Relaxed structures: R-3c Al2O3(0001) on P63/mmc MoSe2(0001)

4 cells of Al2O3(0001) on 9 of MoSe2(0001), with [11-20] along [11-20]; the film is strained by +4.5% and +4.5% in the plane and −1.9% along its normal. The learned potential PET-MAD placed the film on the substrate, for up to three pairs of terminations. DFT then relaxed up to 6 Å on each side of the interface, with the rest of the substrate held and the rest of the film rigid, and the same atoms of each slab alone.

The strained slab of R-3c Al2O3(0001) alone (64 Al and 96 O atoms), relaxed in r2SCAN+rVV10:
160
Lattice="9.9299 0 0 -4.9649 8.5995 0 0 0 28.8" pbc="T T F"
O 1.551 0.493 7
O 6.516 0.493 7
O -0.798 1.922 7
O 4.167 1.923 7
Al 2.447 1.963 6.967
Al 7.412 1.963 6.967
O 1.622 3.473 7
O 6.587 3.473 7
O -0.931 4.793 7
O 4.034 4.793 6.999
O -3.281 6.222 7
O 1.685 6.222 7
Al -0.036 6.262 6.967
Al 4.929 6.262 6.967
O -0.86 7.772 7
O 4.104 7.773 7
Al -0.036 3.396 7.791
Al 4.929 3.396 7.791
Al -2.518 7.696 7.791
Al 2.447 7.696 7.791
Al -0.036 0.53 8.072
Al 4.929 0.53 8.072
Al -2.518 4.83 8.072
Al 2.447 4.829 8.072
O 3.199 0.435 9.081
O 8.164 0.435 9.081
O 0.747 2.075 9.081
O 5.712 2.075 9.081
O -1.571 3.378 9.081
O 3.394 3.378 9.081
O 0.716 4.734 9.08
O 5.682 4.734 9.081
O -1.735 6.375 9.081
O 3.23 6.375 9.081
O -4.053 7.678 9.081
O 0.911 7.679 9.081
Al 2.447 1.963 9.95
Al 7.412 1.963 9.95
Al -0.036 6.263 9.95
Al 4.929 6.263 9.95
Al -0.036 3.396 10.406
Al 4.929 3.396 10.406
Al -2.518 7.696 10.406
Al 2.447 7.696 10.406
O 1.691 0.656 11.227
O 6.656 0.656 11.227
O -1.008 1.961 11.228
O 3.957 1.961 11.228
O 1.692 3.272 11.227
O 6.657 3.272 11.227
O -0.792 4.956 11.227
O 4.173 4.956 11.227
O -3.49 6.261 11.228
O 1.475 6.261 11.228
O -0.79 7.572 11.227
O 4.175 7.572 11.227
Al -0.035 0.529 12.022
Al 4.929 0.529 12.022
Al -2.518 4.829 12.022
Al 2.447 4.829 12.022
Al 2.447 1.962 12.549
Al 7.412 1.962 12.549
Al -0.036 6.262 12.549
Al 4.929 6.262 12.549
O 3.418 0.53 13.345
O 8.383 0.53 13.345
O 0.721 1.837 13.345
O 5.686 1.837 13.345
O -1.764 3.521 13.343
O 3.201 3.521 13.343
O 0.936 4.83 13.345
O 5.901 4.83 13.345
O -1.762 6.137 13.345
O 3.203 6.137 13.345
O -4.246 7.821 13.343
O 0.719 7.821 13.343
Al -0.036 3.396 14.139
Al 4.929 3.396 14.139
Al -2.518 7.696 14.139
Al 2.447 7.696 14.139
Al -0.036 0.529 14.666
Al 4.929 0.529 14.666
Al -2.518 4.829 14.666
Al 2.447 4.829 14.666
O 1.692 0.405 15.46
O 6.657 0.405 15.46
O -0.792 2.089 15.46
O 4.173 2.089 15.46
O 1.475 3.394 15.461
O 6.44 3.394 15.461
O -0.79 4.705 15.46
O 4.175 4.705 15.46
O -3.274 6.389 15.46
O 1.691 6.389 15.46
O -1.008 7.694 15.461
O 3.957 7.694 15.461
Al 2.447 1.962 16.256
Al 7.412 1.962 16.256
Al -0.035 6.262 16.256
Al 4.93 6.262 16.256
Al -0.036 3.396 16.782
Al 4.929 3.396 16.782
Al -2.518 7.695 16.782
Al 2.447 7.695 16.782
O 3.201 0.654 17.576
O 8.166 0.654 17.576
O 0.936 1.964 17.578
O 5.901 1.964 17.578
O -1.762 3.271 17.578
O 3.204 3.271 17.578
O 0.719 4.954 17.576
O 5.684 4.954 17.576
O -1.547 6.263 17.578
O 3.418 6.263 17.578
O -4.244 7.57 17.578
O 0.721 7.57 17.578
Al -0.036 0.529 18.389
Al 4.929 0.529 18.389
Al -2.518 4.829 18.389
Al 2.447 4.829 18.389
Al 2.447 1.962 18.862
Al 7.412 1.962 18.862
Al -0.036 6.262 18.862
Al 4.929 6.262 18.862
O 1.5 0.544 19.723
O 6.465 0.544 19.723
O -0.817 1.851 19.723
O 4.148 1.851 19.723
O 1.692 3.491 19.723
O 6.657 3.491 19.723
O -0.982 4.844 19.723
O 3.983 4.844 19.723
O -3.3 6.151 19.723
O 1.665 6.151 19.723
O -0.79 7.791 19.723
O 4.175 7.791 19.723
Al -0.036 3.396 20.717
Al 4.929 3.396 20.717
Al -2.519 7.696 20.717
Al 2.446 7.696 20.717
Al -0.036 0.529 21.001
Al 4.929 0.529 21.001
Al -2.519 4.829 21.001
Al 2.446 4.829 21.001
O 3.27 0.453 21.806
O 8.235 0.453 21.806
O 0.725 2.004 21.806
O 5.69 2.004 21.806
O -1.623 3.433 21.806
O 3.342 3.433 21.806
O 0.788 4.752 21.806
O 5.753 4.752 21.806
O -1.757 6.304 21.806
O 3.208 6.304 21.806
O -4.106 7.733 21.806
O 0.859 7.733 21.806
Al 2.446 1.964 21.903
Al 7.411 1.964 21.903
Al -0.037 6.263 21.903
Al 4.928 6.263 21.903
